Relaxed structures from a DFT study of the reaction B-N + NH3 → B-NH2 + H-N of one molecule with one B-N bond in amorphous sp²-bonded BN

They can include metastable forms, forms that only their symmetry keeps from distorting, and reference structures, such as a clean host or a free molecule. Many lattices were held, and may come from another functional. Learned potentials proposed many of the starting structures, and made any amorphous part.

A cell of the film with the gas or its products, at a minimum along the reaction's path (66 B, 3 H and 67 N atoms), relaxed in r2SCAN+rVV10:
136
Lattice="10.9926 0.2315 -0.1493 0.2331 10.9581 -0.2662 -0.1488 -0.2657 10.8609" pbc="T T T"
N 9.007 0.741 -0.099
N 10.721 7.425 0.017
B 9.365 7.877 0.052
B 8.123 1.832 0.197
N 8.122 7.112 0.198
B 8.933 10.473 0.345
B 0.158 5.788 0.477
B 3.061 3.268 0.742
B 5.226 8.564 0.72
N 3.802 8.75 0.71
B 3.134 0.821 0.759
N 3.935 2.078 0.831
N 7.813 4.595 0.801
B 8.033 6.009 1.136
N 7.917 2.161 1.56
N 3.294 4.375 1.627
B 6.775 10.472 1.649
N 8.227 10.676 1.637
N 0.896 5.567 1.722
B 3.133 9.551 1.72
N 3.498 10.955 1.669
B 5.072 2.026 1.753
N 6.123 9.124 1.78
B 7.929 3.551 1.858
B 2.363 5.485 1.874
N 5.648 0.659 1.96
B 8.149 1.082 2.505
B 4.494 4.305 2.488
N 8.394 6.255 2.528
N 2.892 6.677 2.466
B 4.408 0.435 2.727
N 2.217 9.103 2.688
N 5.158 3.028 2.817
H 2.037 0.723 2.909
B 4.234 6.731 2.936
B 1.953 7.725 2.866
N 4.983 5.511 3.044
N 8.481 3.833 3.144
B 9.127 5.098 3.052
B 0.354 6.049 3.077
B 6.108 8.499 3.084
N 10.453 5.286 3.507
N 4.812 7.926 3.516
B 7.623 6.819 3.6
H 0.516 0.66 3.674
N 0.839 7.253 3.688
N 1.525 0.56 3.801
N 8.563 1.394 3.867
N 7.323 8.262 3.902
B 2.126 9.984 3.923
N 4.463 1.059 4.049
B 9.02 2.793 3.974
B 5.109 2.374 4.18
B 5.552 5.537 4.399
H 1.844 1.252 4.482
N 3.59 9.94 4.53
N 6.892 5.875 4.601
B 4.12 8.561 4.635
B 4.617 10.908 4.688
B 10.452 4.646 4.805
N 0.983 9.51 4.818
N 10.053 3.213 4.907
B 0.585 8.153 4.853
B 8.909 0.66 5.119
B 7.703 8.17 5.308
N 5.406 2.941 5.516
N 4.589 5.322 5.525
N 10.311 0.836 5.604
N 8.654 7.055 5.571
B 7.782 5.872 5.705
B 0.618 10.587 5.749
N 5.672 10.802 5.714
B 10.694 2.238 5.755
N 8.273 10.955 5.808
B 10.025 6.876 5.852
N 4.051 7.829 5.863
B 6.964 10.24 5.902
N 10.466 5.472 5.96
N 10.999 7.934 5.976
B 4.553 4.008 6.081
B 3.894 6.393 6.183
N 7.08 8.859 6.406
B 5.836 2.31 6.803
N 0.791 2.403 6.791
N 8.118 4.96 6.751
B 9.546 4.795 6.87
N 1.365 -0.038 7.022
B 4.422 8.634 6.997
B 4.592 0.116 7.191
N 3.699 3.707 7.25
B 2.489 9.846 7.244
B 8.816 10.9 7.195
N 2.987 6.112 7.306
N 3.94 10 7.326
B 1.537 1.323 7.419
B 0.6 8.02 7.379
N 1.977 8.519 7.493
N 4.787 1.505 7.555
N 6.967 2.804 7.613
B 0.575 3.577 7.675
B 2.778 4.721 7.73
B 6.675 8.208 7.688
B 3.655 2.353 7.829
B 7.641 4.098 7.806
N 10.172 4.016 7.881
N 9.128 9.671 7.914
N 5.296 7.945 7.952
B 2.698 7.363 8.053
N 8.755 1.083 8.347
N 2.501 1.694 8.446
N 1.551 4.319 8.451
N 10.9 8.143 8.548
B 10.452 9.578 8.499
B 7.71 2.034 8.642
N 7.526 7.923 8.813
B 8.564 8.864 8.995
N 8.218 4.521 9.146
B 9.719 4.534 9.147
N 11.04 10.733 9.097
B 4.769 7.623 9.255
N 3.321 7.509 9.356
B 9.519 0.504 9.502
B 2.115 1.672 9.811
B 1.144 3.973 9.825
N 7.49 2.415 10.026
B 7.026 7.406 10.122
B 0.344 7.88 10.103
B 1.252 10.253 10.067
N 10.795 4.725 10.15
B 7.695 3.819 10.306
N 5.626 7.604 10.423
N 9.025 8.999 10.43
N 1.944 2.969 10.545
B 2.787 8.25 10.474
N 1.423 8.842 10.483
N 1.957 0.408 10.609

A cell of the film with the gas or its products, at a minimum along the reaction's path (66 B, 3 H and 67 N atoms), relaxed in r2SCAN+rVV10:
136
Lattice="10.9926 0.2315 -0.1493 0.2331 10.9581 -0.2662 -0.1488 -0.2657 10.8609" pbc="T T T"
N 9.053 0.75 -0.052
N 10.713 7.389 0.019
B 9.361 7.857 0.021
N 8.103 7.101 0.118
B 8.118 1.818 0.201
B 8.945 10.474 0.375
B 0.165 5.75 0.49
B 5.246 8.552 0.706
B 3.099 3.209 0.803
N 7.751 4.591 0.762
N 3.826 8.773 0.764
B 3.109 0.795 0.945
N 3.948 2.003 0.968
B 7.971 6.01 1.073
N 7.812 2.158 1.55
N 8.191 10.697 1.639
N 3.31 4.329 1.675
N 0.919 5.567 1.741
N 6.227 9.036 1.707
B 6.757 10.431 1.733
B 7.852 3.558 1.83
B 3.11 9.555 1.779
B 2.383 5.437 1.924
N 3.409 10.951 1.871
H 0.747 0.411 2.018
B 5.022 1.896 1.959
N 5.576 0.526 2.315
B 8.081 1.105 2.513
B 4.5 4.232 2.541
N 8.293 6.273 2.474
N 2.94 6.607 2.549
N 2.143 9.023 2.68
N 0.378 0.066 2.892
N 5.154 2.985 2.904
B 4.301 6.614 2.943
B 2.002 7.646 2.943
B 9.047 5.132 3.005
B 6.224 8.437 2.988
B 4.304 0.256 3.104
N 8.425 3.86 3.101
N 5.021 5.405 3.111
B 0.339 6.048 3.076
H 10.688 0.902 3.175
B 1.141 9.915 3.288
N 4.967 7.79 3.412
N 10.356 5.369 3.481
B 7.606 6.833 3.594
N 0.869 7.201 3.748
N 8.53 1.449 3.864
N 7.382 8.286 3.913
B 8.981 2.851 3.954
N 4.36 1.236 4.317
B 5.046 2.502 4.303
N 4.458 9.985 4.31
H 3.453 10.194 4.405
B 5.601 5.513 4.457
B 4.488 8.497 4.528
N 6.933 5.922 4.639
N 0.752 9.543 4.655
B 10.389 4.734 4.782
N 10.017 3.306 4.873
B 0.571 8.14 4.865
B 8.985 0.736 5.083
B 4.829 0.24 5.16
B 7.704 8.257 5.327
N 10.385 0.967 5.485
N 5.419 3.027 5.623
N 4.629 5.381 5.594
B 0.625 10.684 5.591
B 10.746 2.357 5.673
N 8.634 7.169 5.726
B 7.79 5.946 5.773
N 4.092 7.899 5.758
N 8.478 10.947 5.807
B 10.017 6.945 5.924
N 10.437 5.534 5.953
N 11.052 7.962 6.02
B 7.139 10.408 6.016
B 4.589 4.074 6.195
B 3.888 6.464 6.16
N 5.799 0.406 6.269
N 6.977 9.012 6.369
N 0.82 2.495 6.746
B 5.868 2.128 6.776
N 8.112 4.972 6.765
N 1.402 0.012 6.861
B 9.54 4.826 6.872
B 4.459 8.714 6.895
B 2.526 9.929 7.13
N 4.008 10.104 7.133
B 8.982 10.903 7.21
B 4.626 0.3 7.339
B 1.526 1.375 7.348
N 3.679 3.807 7.33
N 2.969 6.213 7.291
B 0.665 8.064 7.398
N 2.044 8.62 7.457
N 7.07 2.712 7.572
N 4.712 1.654 7.726
B 0.596 3.637 7.677
B 6.623 8.333 7.686
B 7.652 4.03 7.78
B 2.764 4.819 7.764
B 3.572 2.467 7.919
N 10.196 4.059 7.871
N 5.251 8.029 7.925
N 9.207 9.65 7.911
B 2.712 7.445 8.056
N 8.892 1.072 8.378
N 2.407 1.708 8.463
N 1.554 4.38 8.495
B 10.517 9.562 8.54
B 7.809 2.007 8.622
N 10.994 8.138 8.573
N 7.488 8.037 8.794
B 8.579 8.913 8.999
N 8.238 4.475 9.136
B 9.728 4.509 9.155
B 4.736 7.668 9.231
N 0.105 10.487 9.294
N 3.299 7.554 9.378
B 9.6 0.515 9.563
B 2.108 1.634 9.859
B 1.176 3.953 9.861
N 7.523 2.376 10.003
B 7.005 7.439 10.077
B 0.372 7.861 10.146
B 1.289 10.235 10.139
N 10.802 4.668 10.187
B 7.686 3.786 10.278
N 5.602 7.608 10.38
N 9.049 9.001 10.437
B 2.796 8.258 10.534
N 1.998 2.943 10.579
N 1.43 8.828 10.57
N 1.989 0.381 10.7

A cell of the film after the reaction (66 B, 3 H and 67 N atoms), relaxed in r2SCAN+rVV10:
136
Lattice="10.9926 0.2315 -0.1493 0.2331 10.9581 -0.2662 -0.1488 -0.2657 10.8609" pbc="T T T"
N 9.134 0.768 -0.082
N 10.726 7.403 0.005
B 9.386 7.886 0.033
B 8.225 1.851 0.184
N 8.125 7.145 0.167
B 9.024 10.502 0.352
B 0.131 5.759 0.467
B 3.035 3.267 0.749
B 5.247 8.631 0.732
N 3.926 2.094 0.827
N 7.803 4.615 0.768
N 3.824 8.821 0.755
B 3.132 0.843 0.865
B 7.991 6.037 1.103
N 7.989 2.195 1.539
N 3.274 4.375 1.631
B 6.829 10.525 1.61
N 8.282 10.715 1.622
B 5.076 2.048 1.729
N 0.885 5.562 1.717
B 7.932 3.583 1.834
N 6.168 9.183 1.769
B 3.146 9.617 1.767
N 5.697 0.705 1.875
B 2.349 5.486 1.875
N 3.306 0.053 2.08
H 0.868 0.564 2.094
B 8.189 1.124 2.493
B 4.447 4.274 2.516
N 8.274 6.294 2.512
N 2.907 6.673 2.462
N 2.15 9.108 2.648
B 4.534 0.452 2.758
N 5.13 3.017 2.82
B 4.251 6.673 2.926
B 1.978 7.715 2.875
N 0.51 0.223 2.975
B 9.036 5.159 3.046
B 0.327 6.064 3.048
B 6.145 8.534 3.047
N 8.412 3.886 3.147
N 4.944 5.446 3.117
H 10.831 1.065 3.267
B 1.182 9.998 3.309
N 4.885 7.857 3.44
N 10.361 5.381 3.488
B 7.548 6.857 3.607
N 0.847 7.249 3.675
N 8.543 1.455 3.868
N 7.32 8.31 3.934
H 3.716 10.072 3.871
B 8.986 2.861 3.972
N 4.801 1.018 4.093
B 5.187 2.408 4.198
B 5.542 5.505 4.459
N 6.862 5.94 4.639
N 0.744 9.555 4.636
N 4.382 9.882 4.615
B 4.451 8.435 4.675
B 10.403 4.729 4.785
B 0.55 8.155 4.819
N 10.039 3.296 4.873
B 4.904 0.078 5.114
B 8.979 0.719 5.083
B 7.677 8.247 5.338
N 10.375 0.944 5.501
N 5.343 2.903 5.572
N 4.596 5.288 5.595
B 0.626 10.665 5.602
B 10.739 2.331 5.68
N 8.609 7.142 5.692
B 7.749 5.93 5.753
N 8.46 10.927 5.793
B 9.994 6.932 5.899
N 4.132 7.776 5.875
N 10.414 5.523 5.958
N 11.037 7.947 5.974
B 7.13 10.376 6.048
B 4.535 3.969 6.151
B 3.904 6.365 6.232
N 5.767 0.341 6.33
N 6.986 8.983 6.41
N 8.073 4.934 6.72
B 5.821 2.031 6.757
N 0.798 2.45 6.765
B 9.502 4.796 6.847
N 1.407 -0.033 6.875
B 4.465 8.638 6.994
B 2.531 9.871 7.148
B 8.978 10.89 7.19
N 3.626 3.727 7.296
N 4.002 10.02 7.263
B 4.609 0.223 7.387
B 1.506 1.328 7.368
N 2.979 6.137 7.353
B 0.664 8.018 7.359
N 2.041 8.55 7.449
N 7.025 2.684 7.567
N 4.671 1.595 7.732
B 0.553 3.594 7.679
B 6.648 8.304 7.727
B 7.595 4.015 7.757
B 2.736 4.747 7.772
B 3.536 2.408 7.915
N 10.146 4.028 7.857
N 9.219 9.637 7.887
N 5.294 7.966 7.989
B 2.717 7.394 8.083
N 8.888 1.063 8.35
N 2.373 1.679 8.485
N 1.507 4.342 8.487
N 10.991 8.114 8.541
B 10.535 9.548 8.493
B 7.807 2.004 8.607
N 7.515 8.046 8.837
B 8.61 8.92 9.002
N 8.176 4.515 9.105
B 9.669 4.528 9.121
N 0.129 10.475 9.237
B 4.762 7.648 9.289
N 3.318 7.538 9.402
B 9.633 0.516 9.513
B 1.092 3.959 9.847
B 2.046 1.648 9.865
N 7.58 2.396 9.999
B 7.027 7.476 10.127
B 0.375 7.856 10.111
B 1.281 10.23 10.121
N 10.732 4.692 10.16
B 7.7 3.812 10.274
N 5.626 7.648 10.446
N 9.096 9.022 10.428
B 2.797 8.266 10.532
N 1.429 8.824 10.54
N 1.89 2.957 10.579
N 1.948 0.396 10.712

A cell of the film with the gas or its products, at a minimum along the reaction's path (66 B, 3 H and 67 N atoms), relaxed in r2SCAN+rVV10:
136
Lattice="10.9552 0.1116 -0.0539 0.1115 10.958 -0.0725 -0.0525 -0.0723 10.4392" pbc="T T T"
B 2.248 9.952 -0.053
B 9.683 10.399 0.017
N 2.294 4.364 0.097
B 3.962 1.852 0.223
N 8.102 5.558 0.158
B 4.784 6.782 0.236
B 8.678 6.975 0.202
N 9.944 0.879 0.279
H 3.29 4.523 0.284
B 5.775 0.109 0.397
N 3.317 7.024 0.392
N 10.138 7.176 0.475
B 0.386 0.674 0.564
N 6.678 3.494 0.56
B 6.781 5.016 0.556
H 1.858 4.149 1.021
N 5.596 5.833 1.059
B 10.858 8.276 1.083
N 10.129 9.575 1.198
N 7.722 1.301 1.333
N 2.651 10.119 1.325
B 9.176 1.3 1.405
N 3.291 1.675 1.513
B 2.451 7.014 1.518
B 7.377 2.749 1.579
N 1.293 8.035 1.565
B 2.353 0.617 1.683
N 0.953 1.009 1.83
N 5.937 10.853 1.804
B 7.246 0.127 2.055
B 1.85 9.296 2.18
B 5.283 5.732 2.516
B 9.61 9.752 2.546
N 2.86 6.219 2.624
N 9.691 1.554 2.722
B 3.168 2.531 2.677
N 8.19 10.137 2.714
N 7.943 3.248 2.826
N 2.252 3.708 2.818
B 3.176 4.831 2.834
B 0.157 1.51 2.888
N 4.564 4.559 3.022
B 5.338 10.256 2.964
B 7.454 9.063 3.35
N 5.84 6.725 3.43
N 6.047 9.157 3.549
B 8.636 2.178 3.569
N 1.767 9.632 3.608
B 5.211 8.003 3.698
N 10.288 9.08 3.697
N 4.12 10.722 3.696
N 4.053 2.32 3.8
B 1.228 3.547 3.841
B 7.34 4.111 3.839
B 7.26 6.659 3.753
B 2.84 7.081 3.811
N 8.114 7.844 3.753
B 4.939 3.467 3.877
N 3.782 8.212 3.926
B 3.239 9.585 3.91
N 0.682 2.206 4.037
B 9.557 7.875 3.994
N 7.872 5.415 4.14
B 4.465 1.062 4.307
N 10.166 6.622 4.435
B 0.647 9.175 4.395
N 6.228 3.396 4.49
B 0.57 6.038 4.497
N 1.756 6.895 4.64
N 0.727 4.598 4.696
N 8.102 1.812 4.904
B 6.637 2.092 4.947
B 8.987 5.861 4.989
N 5.611 1.094 5.266
B 0.105 1.898 5.291
N 10.255 0.845 5.638
N 0.869 8.805 5.836
B 8.838 1.047 5.923
B 1.708 7.625 5.9
B 0.505 4.196 6.056
N 0.388 2.815 6.33
N 8.88 5.977 6.387
B 5.19 1.087 6.661
B 10.815 0.286 6.836
B 10.835 8.862 6.879
N 3.272 4.48 7.02
B 10.203 6.308 6.963
B 3.335 5.891 7.109
N 2.188 6.947 7.083
N 4.291 2.088 7.235
B 4.393 3.649 7.207
N 0.13 5.029 7.193
N 8.309 0.652 7.284
N 10.289 10.062 7.34
N 4.611 6.544 7.362
N 5.784 4.257 7.523
B 8.043 5.65 7.513
N 10.687 7.52 7.466
B 0.726 2.309 7.59
B 5.754 5.711 7.564
N 5.889 0.235 7.654
N 0.769 0.899 7.704
B 7.052 1.086 7.943
N 4.661 9.11 7.915
N 6.978 6.485 7.999
B 1.088 6.927 7.99
B 9.093 10.558 7.993
B 6.991 3.653 8.137
B 4.78 7.71 8.231
N 2.992 0.102 8.342
B 3.566 1.472 8.301
N 8.217 4.393 8.3
B 3.437 9.67 8.426
B 5.681 10.098 8.382
B 0.133 4.41 8.462
B 1.575 0.296 8.706
N 6.898 2.304 8.7
N 0.933 3.215 8.7
B 6.709 7.132 9.257
N 8.796 9.981 9.342
N 1.22 6.68 9.433
N 2.572 8.908 9.356
N 3.162 2.277 9.503
B 2.078 3.179 9.517
B 8.871 4.843 9.545
N 10.297 5.131 9.48
N 5.31 7.32 9.549
B 2.375 7.549 9.836
B 7.592 9.265 9.801
N 6.316 10.018 9.771
N 1.178 -0.054 10.014
B 6.228 2.347 9.974
B 10.877 6.345 9.996
H 1.886 5.196 10.14
N 7.702 7.841 10.107
N 5.234 1.34 10.362

A cell of the film with the gas or its products, at a minimum along the reaction's path (66 B, 3 H and 67 N atoms), relaxed in r2SCAN+rVV10:
136
Lattice="10.9552 0.1116 -0.0539 0.1115 10.958 -0.0725 -0.0525 -0.0723 10.4392" pbc="T T T"
B 2.272 9.954 -0.024
N 2.443 4.394 0.056
B 9.704 10.394 0.056
N 8.107 5.566 0.194
N 9.963 0.875 0.31
B 3.938 1.852 0.261
H 3.411 4.525 0.323
B 4.782 6.803 0.291
B 8.69 6.978 0.253
B 5.773 0.127 0.428
N 3.32 7.055 0.433
N 10.144 7.168 0.531
B 0.405 0.67 0.606
N 6.68 3.503 0.602
B 6.781 5.027 0.598
N 5.597 5.846 1.093
B 10.864 8.265 1.135
N 10.14 9.571 1.235
N 7.724 1.301 1.353
B 9.181 1.291 1.431
N 2.658 10.094 1.36
N 3.292 1.654 1.563
B 7.382 2.748 1.612
B 2.46 6.997 1.555
N 1.293 8.011 1.619
B 2.363 0.595 1.731
N 5.921 10.874 1.836
N 0.957 0.972 1.884
B 7.234 0.131 2.077
B 1.849 9.277 2.211
B 5.235 5.714 2.541
B 9.593 9.749 2.57
B 3.145 2.518 2.717
N 2.922 6.206 2.652
N 8.166 10.123 2.72
N 9.685 1.531 2.755
B 3.157 4.784 2.817
B 0.153 1.478 2.929
N 7.942 3.233 2.869
N 2.241 3.683 2.903
N 4.559 4.502 3.009
B 5.312 10.247 2.975
B 7.421 9.045 3.341
N 5.797 6.697 3.479
N 6.012 9.131 3.531
B 8.635 2.159 3.604
N 1.748 9.62 3.639
B 5.179 7.983 3.723
N 10.256 9.079 3.726
N 4.101 10.701 3.729
N 4.038 2.294 3.845
B 7.221 6.644 3.778
B 2.829 7.048 3.839
N 8.078 7.831 3.76
B 4.933 3.434 3.886
B 1.195 3.526 3.859
B 7.325 4.093 3.876
B 9.518 7.877 4.017
N 3.754 8.193 3.983
B 3.216 9.567 3.952
N 0.669 2.175 4.081
N 7.84 5.404 4.177
B 4.448 1.039 4.34
B 0.621 9.171 4.413
N 6.216 3.371 4.526
B 0.511 6.02 4.5
N 10.121 6.629 4.471
N 1.717 6.853 4.641
N 0.624 4.576 4.694
N 8.097 1.788 4.942
B 6.631 2.066 4.978
B 8.939 5.877 5.024
N 5.601 1.066 5.302
B 0.102 1.875 5.332
N 10.253 0.833 5.693
N 0.844 8.789 5.848
B 1.66 7.601 5.89
B 8.836 1.033 5.968
B 0.342 4.183 6.042
N 0.369 2.814 6.366
N 8.825 6.025 6.423
B 5.196 1.089 6.694
H 2.529 4.034 6.668
B 10.823 0.305 6.901
B 10.826 8.872 6.904
N 3.374 4.518 6.954
B 10.166 6.329 6.981
B 3.318 5.974 7.14
N 2.155 6.939 7.089
B 4.49 3.618 7.238
N 0.056 5.026 7.184
N 8.313 0.648 7.335
N 4.294 2.117 7.258
N 10.313 10.073 7.399
N 4.567 6.542 7.498
N 10.668 7.531 7.486
B 0.723 2.346 7.649
N 5.786 4.272 7.583
B 8.021 5.678 7.559
N 5.889 0.26 7.697
B 5.737 5.727 7.666
N 0.77 0.932 7.762
N 4.686 9.124 7.939
B 7.06 1.096 7.99
B 1.068 6.981 8.033
B 9.107 10.562 8.046
N 6.948 6.498 8.068
B 7.014 3.657 8.192
N 3.003 0.117 8.338
B 3.566 1.495 8.347
N 8.213 4.417 8.332
B 4.778 7.747 8.325
B 3.452 9.691 8.437
B 5.696 10.115 8.422
B 0.144 4.439 8.477
B 1.595 0.326 8.748
N 6.907 2.315 8.747
N 0.976 3.279 8.712
B 6.71 7.164 9.331
N 2.606 8.923 9.373
N 8.81 9.98 9.386
N 3.146 2.253 9.545
N 10.303 5.165 9.492
N 1.202 6.761 9.456
B 2.119 3.268 9.607
B 8.887 4.865 9.578
N 5.319 7.377 9.627
N 6.331 10.035 9.803
B 2.386 7.568 9.869
B 7.605 9.278 9.85
B 6.219 2.356 10.022
B 10.893 6.357 10.038
N 1.209 -0.045 10.051
N 7.714 7.855 10.169
N 5.226 1.349 10.393
H 1.938 5.208 10.352

A cell of the film after the reaction (66 B, 3 H and 67 N atoms), relaxed in r2SCAN+rVV10:
136
Lattice="10.9552 0.1116 -0.0539 0.1115 10.958 -0.0725 -0.0525 -0.0723 10.4392" pbc="T T T"
B 2.272 9.95 -0.026
N 2.421 4.392 0.065
B 9.72 10.386 0.052
N 8.089 5.569 0.205
N 9.967 0.868 0.314
B 3.929 1.855 0.27
H 3.39 4.526 0.331
B 4.785 6.799 0.268
B 8.687 6.976 0.258
B 5.77 0.125 0.424
N 3.32 7.055 0.407
N 10.148 7.158 0.536
B 0.409 0.667 0.613
N 6.657 3.509 0.611
B 6.75 5.042 0.622
N 5.561 5.861 1.097
B 10.884 8.243 1.14
N 10.173 9.56 1.227
N 7.724 1.306 1.346
B 9.179 1.296 1.428
N 2.654 10.085 1.36
N 3.288 1.663 1.578
B 7.369 2.752 1.613
B 2.522 7.013 1.556
N 1.316 7.97 1.644
B 2.366 0.592 1.744
N 5.926 10.867 1.83
N 0.959 0.967 1.891
B 7.241 0.128 2.062
B 1.858 9.263 2.218
B 5.085 5.798 2.555
N 3.156 6.251 2.65
B 9.606 9.738 2.553
B 3.142 2.535 2.729
N 8.181 10.118 2.697
N 9.685 1.544 2.751
B 0.152 1.481 2.93
N 7.925 3.229 2.873
N 2.232 3.712 2.914
B 3.182 4.778 2.853
N 4.568 4.489 3.035
B 5.32 10.267 2.985
B 7.432 9.059 3.346
N 5.773 6.74 3.489
B 8.629 2.16 3.603
N 6.032 9.177 3.577
N 1.746 9.621 3.638
N 10.258 9.066 3.71
N 4.091 10.72 3.719
B 7.196 6.651 3.768
B 2.895 7.066 3.85
N 8.074 7.831 3.75
B 5.197 8.029 3.768
N 4.026 2.303 3.864
B 4.939 3.43 3.906
B 1.189 3.529 3.871
B 7.309 4.096 3.875
B 9.514 7.866 4
N 3.77 8.23 4.037
B 3.212 9.589 3.966
N 0.672 2.174 4.083
N 7.82 5.41 4.16
B 4.44 1.047 4.349
B 0.617 9.159 4.4
N 6.22 3.365 4.549
B 0.511 6.01 4.479
N 10.12 6.618 4.452
N 1.733 6.84 4.577
N 0.619 4.572 4.71
N 8.097 1.778 4.942
B 6.633 2.058 4.988
B 8.927 5.872 5.007
N 5.596 1.062 5.307
B 0.103 1.869 5.333
N 10.256 0.823 5.687
N 0.836 8.759 5.827
B 1.657 7.575 5.85
B 8.839 1.026 5.966
B 0.332 4.175 6.054
N 0.364 2.805 6.371
N 8.818 6.006 6.407
B 5.197 1.087 6.699
H 2.53 4.021 6.661
B 10.824 0.293 6.895
N 3.373 4.507 6.948
B 10.821 8.855 6.887
B 10.153 6.312 6.976
B 3.314 5.963 7.123
N 2.139 6.91 7.053
B 4.49 3.613 7.241
N 0.042 5.012 7.196
N 8.32 0.647 7.338
N 4.295 2.114 7.268
N 10.314 10.057 7.386
N 4.559 6.54 7.485
N 10.657 7.517 7.47
N 5.781 4.271 7.589
B 8.016 5.67 7.55
N 5.895 0.26 7.699
B 0.715 2.335 7.654
B 5.732 5.727 7.661
N 0.765 0.921 7.762
N 4.683 9.127 7.932
B 7.066 1.097 7.997
B 1.058 6.961 8.009
B 9.114 10.555 8.042
N 6.947 6.498 8.054
B 7.008 3.656 8.2
N 3.002 0.119 8.343
N 8.206 4.418 8.337
B 4.778 7.747 8.309
B 3.565 1.496 8.357
B 3.45 9.692 8.432
B 5.698 10.114 8.419
B 0.125 4.424 8.488
B 1.593 0.322 8.75
N 0.96 3.266 8.722
N 6.905 2.314 8.756
B 6.714 7.163 9.32
N 1.195 6.754 9.438
N 2.597 8.92 9.362
N 8.82 9.976 9.384
N 10.29 5.156 9.501
N 3.139 2.256 9.554
B 2.104 3.264 9.616
B 8.869 4.866 9.59
N 5.324 7.38 9.608
B 2.374 7.563 9.849
B 7.611 9.277 9.846
N 6.335 10.035 9.799
B 6.208 2.358 10.029
B 10.888 6.35 10.033
N 1.212 -0.045 10.056
N 7.719 7.854 10.16
N 5.216 1.345 10.393
H 1.918 5.207 10.351

A cell of the film with the gas or its products, at a minimum along the reaction's path (66 B, 3 H and 67 N atoms), relaxed in r2SCAN+rVV10:
136
Lattice="10.8452 0.2062 -0.0122 0.2051 10.6247 0.0853 -0.0116 0.0853 10.9186" pbc="T T T"
N 4.821 0.139 0.078
N 6.828 1.537 0.15
N 0.025 1.085 0.325
N 2.585 3.622 0.354
B 3.399 4.836 0.414
B 1.017 7.713 0.659
B 1.423 1.105 0.815
B 9.909 0.224 0.878
N 10.545 7.46 0.936
B 5.647 5.643 1.029
N 0.104 3.545 1.086
N 8.819 4.999 1.06
B 3.211 8.872 1.141
B 1.481 3.661 1.396
N 4.458 4.896 1.373
B 6.976 1.207 1.543
B 5.043 10.479 1.548
N 1.985 8.211 1.64
B 9.993 4.553 1.796
B 8.086 6.023 1.821
N 6.647 5.965 2.033
N 4.103 9.517 2.072
N 1.926 1.188 2.181
B 10.015 7.629 2.249
N 5.804 0.626 2.257
N 8.107 1.724 2.342
N 9.838 10.485 2.358
B 2.838 2.367 2.49
B 4.558 4.054 2.556
N 4.218 2.586 2.68
N 2.081 3.651 2.673
N 8.85 6.923 2.707
B 5.409 1.795 2.985
B 1.503 7.896 3.017
B 8.943 0.799 3.087
N 10.211 4.924 3.215
N 10.899 8.338 3.192
B 10.764 9.754 3.213
B 1.744 0.394 3.391
B 7.726 2.623 3.395
B 6.243 5.721 3.431
B 3.929 9.65 3.535
N 5.346 4.61 3.599
B 9.514 6.088 3.72
N 6.366 2.482 3.829
N 3.025 0.122 4.047
B 1.682 3.906 4.032
B 10.142 3.706 4.081
N 2.236 7.291 4.066
N 0.751 10.414 4.101
N 8.79 3.219 4.262
B 3.658 7.402 4.441
N 4.403 8.649 4.432
B 5.755 3.588 4.539
N 9.12 0.846 4.589
N 0.61 3.073 4.655
N 2.422 4.925 4.688
N 6.731 6.354 4.687
B 1.673 6.18 4.879
B 10.492 0.639 4.985
N 9.315 6.287 5.147
N 4.293 6.369 5.176
B 8.634 2.109 5.257
B 3.25 0.514 5.413
B 7.925 5.975 5.431
B 1.147 2.038 5.515
B 5.623 6.866 5.487
B 3.444 5.307 5.632
N 2.597 1.776 5.806
B 4.797 9.026 5.805
N 5.722 3.61 5.979
N 0.859 6.115 6.099
N 0.174 1.162 6.177
B 10.273 6.211 6.231
B 7.171 3.775 6.344
N 4.341 10.324 6.344
N 7.97 2.508 6.446
N 5.611 8.009 6.46
N 7.681 5.086 6.587
B 5.221 2.436 6.714
N 5.941 1.198 6.999
N 3.123 5.209 7.063
B 1.757 5.715 7.244
B 2.824 1.946 7.265
B 7.268 1.645 7.411
B 5.169 10.766 7.496
B 0.352 1.142 7.604
N 4.056 2.565 7.644
N 9.726 5.999 7.579
B 8.348 5.566 7.758
B 5.535 7.707 7.899
B 4.247 5.496 7.958
N 1.794 1.386 8.101
N 4.504 6.871 8.477
N 5.21 4.558 8.578
N 1.204 5.905 8.565
N 10.201 1.333 8.66
N 7.725 1.752 8.748
B 10.598 6.036 8.703
N 6.664 8.144 8.749
B 4.644 3.242 8.823
H 10.892 3.758 8.814
N 5.16 10.073 8.773
N 7.544 5.828 8.967
B 9.078 2.256 9.093
H 1.38 2.702 9.107
B 6.507 9.493 9.129
B 7.655 7.304 9.341
B 1.915 0.771 9.411
B 6.216 5.419 9.366
N 0.699 3.312 9.57
N 1.339 10.178 9.627
B 1.929 6.498 9.697
B 10.623 0.419 9.808
H 1.188 4.16 9.832
N 7.551 10.129 9.842
B 7.35 0.97 9.901
B 4.425 6.533 9.93
N 10.028 5.805 10.024
B 2.02 9.006 9.989
N 4.559 2.569 10.128
N 9.258 3.281 10.115
N 1.328 7.73 10.15
N 8.71 7.925 10.135
B 4.426 10.002 10.1
B 8.7 9.387 10.256
N 3.155 5.998 10.383
N 2.365 1.374 10.633
B 9.184 4.736 10.554
N 5.681 6.158 10.551
N 3.4 9.094 10.577
B 5.374 1.514 10.677
B 3.182 2.56 10.681
B 9.777 7.1 10.68
N 9.798 10.235 10.706
B 10.605 2.987 10.78
